Relaxed structures: Pm-3m VTc(100) on Pnma SrSnO3(010)

4 cells of VTc(100) on 1 of SrSnO3(010), with [001] along [001]; the film is strained by −4.8% and −4.8% in the plane and +2.4% along its normal. The learned potential PET-MAD placed the film on the substrate, for up to three pairs of terminations. DFT then relaxed up to 6 Å on each side of the interface, with the rest of the substrate held and the rest of the film rigid, and the same atoms of each slab alone.

The interface (30 O, 10 Sn, 10 Sr, 16 Tc and 16 V atoms), relaxed in r2SCAN+rVV10:
82
Lattice="5.7181 0 0 0 5.7189 0 0 0 44.8" pbc="T T F"
O 0.296 0.087 6.997
O 2.564 2.946 6.998
Sr 0.093 2.667 7.172
Sr 2.773 5.524 7.172
O 4.036 1.17 8.797
O 4.541 4.031 8.793
Sn 2.87 2.846 9.011
Sn 5.71 5.705 9.009
O 1.186 1.665 9.289
O 1.673 4.523 9.288
O 3.232 2.777 11.04
O 5.347 5.635 11.039
Sr 2.837 0.162 11.067
Sr 0.024 3.024 11.067
O 1.242 1.615 12.779
O 1.617 4.475 12.779
Sn 0 0 13.061
Sn 2.859 2.859 13.061
O 4.101 1.244 13.343
O 4.476 4.103 13.343
O 0.38 0.071 15.081
Sr 5.689 2.712 15.081
O 2.479 2.93 15.081
Sr 2.888 5.571 15.081
O 4.101 1.244 16.819
O 4.476 4.103 16.819
Sn 0 0 17.101
Sn 2.859 2.859 17.101
O 1.242 1.615 17.384
O 1.617 4.475 17.384
Sr 2.83 0.148 19.122
O 3.24 2.789 19.122
Sr 0.029 3.007 19.122
O 5.338 5.648 19.122
O 1.241 1.621 20.877
O 1.615 4.476 20.879
Sn 5.711 0.002 21.144
Sn 2.861 2.863 21.129
O 4.1 1.255 21.419
O 4.463 4.112 21.421
Sr 5.689 2.709 23.141
Sr 2.871 5.582 23.141
O 0.33 0.07 23.167
O 2.518 2.917 23.165
O 4.035 1.142 24.993
O 4.559 4.044 24.982
Sn 2.839 2.857 25.161
Sn 5.715 5.702 25.225
O 1.028 1.772 25.308
O 1.756 4.655 25.306
V 4.019 1.456 27.099
V 1.415 1.68 27.215
V 4.357 4.03 27.16
V 1.684 4.42 27.268
Tc 0.039 0.041 28.513
Tc 2.908 0.052 28.749
Tc 0.021 2.906 28.738
Tc 2.889 2.912 28.857
V 1.443 1.464 30.316
V 4.335 1.458 30.313
V 4.343 4.341 30.324
V 1.456 4.357 30.328
Tc 0.033 0.045 31.828
Tc 2.893 0.048 31.836
Tc 0.037 2.903 31.835
Tc 2.898 2.906 31.838
V 1.464 1.476 33.423
V 4.323 1.476 33.423
V 1.464 4.335 33.423
V 4.323 4.335 33.423
Tc 0.034 0.047 34.919
Tc 2.893 0.047 34.919
Tc 0.034 2.906 34.919
Tc 2.893 2.906 34.919
V 1.463 1.478 36.514
V 4.322 1.478 36.514
V 1.463 4.337 36.514
V 4.322 4.337 36.514
Tc 0.035 0.049 37.91
Tc 2.894 0.049 37.91
Tc 0.035 2.909 37.91
Tc 2.894 2.909 37.91

The strained slab of Pm-3m VTc(100) alone (16 Tc and 16 V atoms), relaxed in r2SCAN+rVV10:
32
Lattice="5.7181 0 0 0 5.7189 0 0 0 24" pbc="T T F"
V 1.364 1.377 6.649
V 4.227 4.231 6.649
V 4.407 1.539 6.651
V 1.549 4.404 6.652
Tc 0.032 0.028 8.106
Tc 2.892 0.03 8.102
Tc 0.032 2.889 8.102
Tc 2.89 2.888 8.106
V 1.46 1.457 9.693
V 4.322 1.46 9.693
V 1.463 4.32 9.693
V 4.319 4.316 9.693
Tc 0.033 0.029 11.213
Tc 2.89 0.028 11.212
Tc 0.031 2.888 11.212
Tc 2.891 2.889 11.213
V 1.461 1.459 12.803
V 4.32 1.459 12.803
V 1.461 4.318 12.803
V 4.32 4.318 12.803
Tc 0.031 0.029 14.299
Tc 2.89 0.029 14.299
Tc 0.031 2.889 14.299
Tc 2.89 2.889 14.299
V 1.46 1.461 15.894
V 4.319 1.461 15.894
V 1.46 4.32 15.894
V 4.319 4.32 15.894
Tc 0.032 0.032 17.29
Tc 2.891 0.032 17.29
Tc 0.032 2.891 17.29
Tc 2.891 2.891 17.29

The interface (30 O, 10 Sn, 10 Sr, 16 Tc and 16 V atoms), relaxed in r2SCAN+rVV10:
82
Lattice="5.7181 0 0 0 5.7189 0 0 0 44.8" pbc="T T F"
O 0.296 0.087 6.955
O 2.564 2.946 6.956
Sr 0.093 2.667 7.131
Sr 2.773 5.524 7.131
O 4.036 1.17 8.755
O 4.541 4.031 8.752
Sn 2.87 2.846 8.969
Sn 5.71 5.705 8.968
O 1.186 1.665 9.248
O 1.673 4.523 9.246
Sr 2.837 0.162 11.026
O 3.232 2.777 10.998
Sr 0.024 3.024 11.025
O 5.347 5.635 10.998
O 1.242 1.615 12.737
O 1.617 4.475 12.737
Sn 0 0 13.02
Sn 2.859 2.859 13.02
O 4.101 1.244 13.302
O 4.476 4.103 13.302
O 0.38 0.071 15.04
Sr 5.689 2.712 15.04
O 2.479 2.93 15.04
Sr 2.888 5.571 15.04
O 4.101 1.244 16.778
O 4.476 4.103 16.778
Sn 0 0 17.06
Sn 2.859 2.859 17.06
O 1.242 1.615 17.342
O 1.617 4.475 17.342
Sr 2.83 0.148 19.08
O 3.24 2.789 19.08
Sr 0.029 3.007 19.08
O 5.338 5.648 19.08
O 1.243 1.614 20.835
O 1.616 4.474 20.835
Sn 2.867 2.859 21.097
Sn 5.71 5.718 21.097
O 4.101 1.242 21.357
O 4.476 4.103 21.357
O 0.31 0.054 23.12
Sr 5.711 2.72 23.095
O 2.549 2.914 23.121
Sr 2.867 5.58 23.094
O 4.032 1.164 24.912
O 4.546 4.023 24.913
O 1.096 1.753 25.199
Sn 2.859 2.845 25.162
O 1.764 4.613 25.199
Sn 0.001 5.705 25.161
Tc 4.096 1.297 27.231
Tc 4.484 4.156 27.231
Tc 1.23 1.685 27.313
Tc 1.632 4.544 27.313
V 0.019 0.073 28.744
V 2.844 2.933 28.745
V 2.877 0.076 28.773
V 5.703 2.935 28.773
Tc 1.431 1.504 30.378
Tc 4.29 1.502 30.364
Tc 1.431 4.363 30.378
Tc 4.291 4.362 30.363
V 0.001 0.071 31.87
V 2.861 0.071 31.878
V 0.001 2.93 31.878
V 2.862 2.93 31.869
Tc 1.431 1.502 33.462
Tc 4.29 1.502 33.462
Tc 1.431 4.361 33.462
Tc 4.29 4.361 33.462
V 2.858 0.072 34.973
V 5.718 0.072 34.973
V 2.858 2.932 34.973
V 5.718 2.932 34.973
Tc 1.43 1.502 36.544
Tc 4.289 1.502 36.544
Tc 1.43 4.362 36.544
Tc 4.289 4.362 36.544
V 0.006 0.072 37.98
V 2.865 0.072 37.98
V 0.006 2.932 37.98
V 2.865 2.932 37.98

The strained slab of Pm-3m VTc(100) alone (16 Tc and 16 V atoms), relaxed in r2SCAN+rVV10:
32
Lattice="5.7181 0 0 0 5.7189 0 0 0 24" pbc="T T F"
Tc 4.084 1.242 6.649
Tc 1.227 1.657 6.649
Tc 1.639 4.516 6.65
Tc 4.496 4.103 6.65
V 0.003 0.018 8.048
V 2.861 0.019 8.14
V 0.003 2.878 8.139
V 2.862 2.879 8.05
Tc 4.289 1.445 9.703
Tc 1.429 1.453 9.703
Tc 1.435 4.312 9.703
Tc 4.294 4.304 9.703
V 0.003 0.018 11.208
V 2.862 0.019 11.213
V 0.003 2.878 11.212
V 2.862 2.878 11.208
Tc 1.432 1.448 12.788
Tc 4.291 1.448 12.788
Tc 1.432 4.308 12.788
Tc 4.291 4.308 12.788
V 0.001 0.019 14.299
V 2.86 0.019 14.299
V 0.001 2.878 14.299
V 2.86 2.878 14.299
Tc 1.431 1.449 15.87
Tc 4.29 1.449 15.87
Tc 1.431 4.309 15.87
Tc 4.29 4.309 15.87
V 0.008 0.019 17.306
V 2.867 0.019 17.306
V 0.008 2.879 17.306
V 2.867 2.879 17.306
